Relaxed structures: Fm-3m Al(111) on P63/mmc Ta2AlC(0001)

19 cells of Al(111) on 16 of Ta2AlC(0001), with [2-53] along [11-20]; the film is strained by +0.1% and +0.1% in the plane and +0.1% along its normal. The learned potential PET-MAD placed the film on the substrate, for up to three pairs of terminations. DFT then relaxed up to 6 Å on each side of the interface, with the rest of the substrate held and the rest of the film rigid, and the same atoms of each slab alone.

The interface (Al146C32Ta64), relaxed in r2SCAN+rVV10:
242
Lattice="12.2714 0 0 -6.1357 10.6273 0 0 0 40.32" pbc="T T F"
Al 0 1.766 7.406
Al 3.068 1.766 7.406
Al 6.136 1.766 7.406
Al 9.204 1.766 7.406
Al -1.534 4.423 7.406
Al 1.534 4.423 7.406
Al 4.602 4.423 7.406
Al 7.67 4.423 7.406
Al -3.067 7.079 7.406
Al 0 7.079 7.406
Al 3.068 7.079 7.406
Al 6.136 7.079 7.406
Al -4.601 9.736 7.406
Al -1.534 9.736 7.406
Al 1.534 9.736 7.406
Al 4.602 9.736 7.406
Ta 1.533 0.887 9.632
Ta 4.6 0.887 9.632
Ta 7.668 0.887 9.632
Ta 10.736 0.887 9.632
Ta -0.002 3.543 9.632
Ta 3.066 3.543 9.632
Ta 6.134 3.543 9.632
Ta 9.202 3.543 9.632
Ta -1.535 6.2 9.632
Ta 1.532 6.2 9.632
Ta 4.6 6.2 9.632
Ta 7.668 6.2 9.632
Ta -3.069 8.857 9.632
Ta -0.002 8.857 9.632
Ta 3.066 8.857 9.632
Ta 6.134 8.857 9.632
C 0.001 0 10.883
C 3.069 0 10.883
C 6.136 0 10.883
C 9.204 0 10.883
C -1.533 2.657 10.883
C 1.535 2.657 10.883
C 4.602 2.657 10.883
C 7.67 2.657 10.883
C -3.067 5.314 10.883
C 0.001 5.314 10.883
C 3.069 5.314 10.883
C 6.136 5.314 10.883
C -4.601 7.97 10.883
C -1.533 7.97 10.883
C 1.535 7.97 10.883
C 4.603 7.97 10.883
Ta 0 1.771 12.152
Ta 3.068 1.771 12.152
Ta 6.136 1.771 12.152
Ta 9.204 1.771 12.152
Ta -1.534 4.428 12.152
Ta 1.534 4.428 12.152
Ta 4.602 4.428 12.152
Ta 7.67 4.428 12.152
Ta -3.068 7.085 12.152
Ta 0 7.085 12.152
Ta 3.068 7.085 12.152
Ta 6.136 7.085 12.152
Ta -4.602 9.742 12.152
Ta -1.534 9.742 12.152
Ta 1.534 9.742 12.152
Ta 4.602 9.742 12.152
Al 1.534 0.886 14.37
Al 4.602 0.886 14.37
Al 7.67 0.886 14.37
Al 10.738 0.886 14.37
Al 0 3.542 14.37
Al 3.068 3.542 14.37
Al 6.136 3.542 14.37
Al 9.204 3.542 14.37
Al -1.534 6.199 14.37
Al 1.534 6.199 14.37
Al 4.602 6.199 14.37
Al 7.67 6.199 14.37
Al -3.068 8.856 14.37
Al 0 8.856 14.37
Al 3.068 8.856 14.37
Al 6.136 8.856 14.37
Ta -0.014 1.771 16.593
Ta 3.066 1.773 16.595
Ta 6.134 1.782 16.602
Ta 9.191 1.777 16.591
Ta -1.538 4.435 16.597
Ta 1.526 4.441 16.595
Ta 4.588 4.431 16.597
Ta 7.669 4.431 16.593
Ta -3.072 7.089 16.596
Ta -0.009 7.089 16.598
Ta 3.071 7.082 16.593
Ta 6.125 7.094 16.595
Ta -1.547 9.739 16.592
Ta 1.534 9.747 16.595
Ta 4.598 9.748 16.601
Ta -4.608 9.75 16.589
C 6.151 0.004 17.82
C 1.526 2.648 17.812
C -1.521 2.656 17.845
C 6.128 5.323 17.821
C 1.53 7.982 17.835
C 7.663 7.964 17.837
C 3.073 0.008 17.865
C 12.258 0.013 17.864
C 4.6 2.655 17.879
C 7.658 2.666 17.875
C -3.054 5.314 17.858
C -0.004 5.33 17.866
C 3.067 5.306 17.873
C -1.54 7.96 17.866
C 4.622 7.973 17.868
C 3.061 10.615 17.857
Ta 1.528 0.89 19.123
Ta 4.658 0.857 19.103
Ta 7.685 0.886 19.134
Ta 10.683 0.9 19.112
Ta 3.028 3.492 19.108
Ta 9.235 3.522 19.102
Ta 0.047 3.556 19.09
Ta 6.116 3.602 19.109
Ta 1.551 6.241 19.107
Ta 4.607 6.193 19.132
Ta 7.669 6.163 19.087
Ta -3.097 8.85 19.103
Ta 3.081 8.798 19.098
Ta -0.024 8.887 19.088
Ta 6.194 8.89 19.113
Ta -1.531 6.192 19.163
Al 8.951 1.838 21.396
Al 1.345 2.43 21.417
Al -1.277 3.521 21.433
Al 8.472 4.68 21.416
Al 1.013 5.016 21.427
Al 6.069 5.713 21.421
Al 3.225 6.902 21.398
Al -3.996 7.41 21.41
Al 0.753 7.817 21.429
Al -1.725 9.056 21.411
Al -4.409 10.024 21.399
Al 0.36 10.611 21.424
Al 3.777 1.394 21.53
Al 3.927 4.171 21.481
Al 2.998 9.837 21.521
Al 11.619 0.586 21.558
Al 6.285 2.644 21.56
Al 5.436 8.386 21.593
Al -1.496 6.257 21.827
Al 9.802 0.48 23.806
Al 2.362 1.032 23.789
Al 7.224 1.571 23.803
Al -0.214 2.142 23.766
Al 4.639 2.708 23.808
Al 9.476 3.256 23.796
Al 2.06 3.841 23.753
Al 6.904 4.378 23.754
Al -0.513 4.912 23.84
Al 4.306 5.496 23.792
Al -3.149 6.07 23.841
Al 1.733 6.626 23.789
Al 6.567 7.179 23.769
Al -0.842 7.767 23.841
Al 3.963 8.296 23.816
Al -3.449 8.858 23.791
Al 1.403 9.428 23.761
Al 6.262 9.963 23.808
Al -1.204 10.53 23.757
Al 8.182 0.256 26.092
Al 0.755 0.815 26.092
Al 5.599 1.374 26.092
Al 10.443 1.933 26.092
Al 3.015 2.493 26.092
Al 7.859 3.052 26.092
Al 0.432 3.611 26.092
Al 5.276 4.171 26.092
Al -2.152 4.73 26.092
Al 2.692 5.29 26.092
Al 7.536 5.849 26.092
Al 0.109 6.408 26.092
Al 4.953 6.968 26.092
Al -2.474 7.527 26.092
Al 2.37 8.086 26.092
Al 7.213 8.646 26.092
Al -0.214 9.205 26.092
Al 4.63 9.764 26.092
Al -2.797 10.323 26.092
Al 6.568 0.069 28.39
Al 11.412 0.628 28.39
Al 3.984 1.188 28.39
Al 8.828 1.747 28.39
Al 1.401 2.306 28.39
Al 6.245 2.866 28.39
Al -1.183 3.425 28.39
Al 3.661 3.984 28.39
Al 8.505 4.544 28.39
Al 1.078 5.103 28.39
Al 5.922 5.662 28.39
Al -1.506 6.222 28.39
Al 3.338 6.781 28.39
Al -4.089 7.34 28.39
Al 0.755 7.9 28.39
Al 5.599 8.459 28.39
Al -1.829 9.018 28.39
Al 3.015 9.578 28.39
Al -4.412 10.137 28.39
Al 9.803 0.445 30.685
Al 2.376 1.004 30.685
Al 7.22 1.564 30.685
Al -0.208 2.123 30.685
Al 4.636 2.682 30.685
Al 9.48 3.242 30.685
Al 2.053 3.801 30.685
Al 6.897 4.36 30.685
Al -0.531 4.92 30.685
Al 4.313 5.479 30.685
Al -3.114 6.038 30.685
Al 1.73 6.598 30.685
Al 6.574 7.157 30.685
Al -0.854 7.716 30.685
Al 3.99 8.276 30.685
Al -3.437 8.835 30.685
Al 1.407 9.394 30.685
Al 6.251 9.954 30.685
Al -1.177 10.513 30.685
Al 8.193 0.259 33.002
Al 0.766 0.818 33.002
Al 5.61 1.378 33.002
Al 10.454 1.937 33.002
Al 3.026 2.496 33.002
Al 7.87 3.056 33.002
Al 0.443 3.615 33.002
Al 5.287 4.174 33.002
Al -2.141 4.734 33.002
Al 2.703 5.293 33.002
Al 7.547 5.852 33.002
Al 0.12 6.412 33.002
Al 4.964 6.971 33.002
Al -2.464 7.53 33.002
Al 2.38 8.09 33.002
Al 7.224 8.649 33.002
Al -0.203 9.208 33.002
Al 4.641 9.768 33.002
Al -2.787 10.327 33.002

The strained slab of Fm-3m Al(111) alone (Al114), relaxed in r2SCAN+rVV10:
114
Lattice="12.2714 0 0 -6.1357 10.6273 0 0 0 25.6" pbc="T T F"
Al 6.601 0.132 7.003
Al 11.445 0.691 7.003
Al 4.018 1.251 7.003
Al 8.862 1.81 7.003
Al 1.434 2.369 7.003
Al 6.278 2.929 7.003
Al -1.149 3.488 7.003
Al 3.695 4.047 7.003
Al 8.539 4.607 7.003
Al 1.112 5.166 7.003
Al 5.955 5.725 7.003
Al -1.472 6.285 7.003
Al 3.372 6.844 7.003
Al -4.055 7.403 7.003
Al 0.789 7.963 7.003
Al 5.633 8.522 7.003
Al -1.795 9.081 7.003
Al 3.049 9.641 7.003
Al -4.378 10.2 7.003
Al 9.817 0.502 9.352
Al 2.39 1.061 9.352
Al 7.234 1.621 9.352
Al -0.194 2.18 9.352
Al 4.65 2.739 9.352
Al 9.494 3.299 9.352
Al 2.067 3.858 9.352
Al 6.911 4.417 9.352
Al -0.517 4.977 9.352
Al 4.327 5.536 9.352
Al -3.1 6.095 9.352
Al 1.744 6.655 9.352
Al 6.588 7.214 9.352
Al -0.84 7.773 9.352
Al 4.004 8.333 9.352
Al -3.423 8.892 9.352
Al 1.421 9.451 9.352
Al 6.265 10.011 9.352
Al -1.163 10.57 9.352
Al 8.195 0.314 11.651
Al 0.767 0.873 11.651
Al 5.611 1.432 11.651
Al 10.455 1.992 11.651
Al 3.028 2.551 11.651
Al 7.872 3.11 11.651
Al 0.444 3.67 11.651
Al 5.288 4.229 11.651
Al -2.139 4.788 11.651
Al 2.705 5.348 11.651
Al 7.549 5.907 11.651
Al 0.121 6.466 11.651
Al 4.965 7.026 11.651
Al -2.462 7.585 11.651
Al 2.382 8.144 11.651
Al 7.226 8.704 11.651
Al -0.202 9.263 11.651
Al 4.643 9.822 11.651
Al -2.785 10.382 11.651
Al 6.58 0.127 13.949
Al 11.424 0.686 13.949
Al 3.997 1.246 13.949
Al 8.841 1.805 13.949
Al 1.413 2.365 13.949
Al 6.257 2.924 13.949
Al -1.17 3.483 13.949
Al 3.674 4.043 13.949
Al 8.518 4.602 13.949
Al 1.09 5.161 13.949
Al 5.934 5.721 13.949
Al -1.493 6.28 13.949
Al 3.351 6.839 13.949
Al -4.077 7.398 13.949
Al 0.767 7.958 13.949
Al 5.611 8.517 13.949
Al -1.816 9.076 13.949
Al 3.028 9.636 13.949
Al -4.4 10.195 13.949
Al 9.816 0.503 16.244
Al 2.388 1.062 16.244
Al 7.232 1.622 16.244
Al -0.195 2.181 16.244
Al 4.649 2.74 16.244
Al 9.493 3.3 16.244
Al 2.065 3.859 16.244
Al 6.909 4.418 16.244
Al -0.518 4.978 16.244
Al 4.326 5.537 16.244
Al -3.102 6.096 16.244
Al 1.742 6.656 16.244
Al 6.586 7.215 16.244
Al -0.841 7.774 16.244
Al 4.003 8.334 16.244
Al -3.425 8.893 16.244
Al 1.419 9.453 16.244
Al 6.263 10.012 16.244
Al -1.164 10.571 16.244
Al 8.206 0.317 18.561
Al 0.778 0.876 18.561
Al 5.622 1.436 18.561
Al 10.466 1.995 18.561
Al 3.039 2.554 18.561
Al 7.883 3.114 18.561
Al 0.455 3.673 18.561
Al 5.299 4.232 18.561
Al -2.128 4.792 18.561
Al 2.716 5.351 18.561
Al 7.56 5.91 18.561
Al 0.132 6.47 18.561
Al 4.976 7.029 18.561
Al -2.451 7.588 18.561
Al 2.393 8.148 18.561
Al 7.237 8.707 18.561
Al -0.191 9.267 18.561
Al 4.653 9.826 18.561
Al -2.774 10.385 18.561
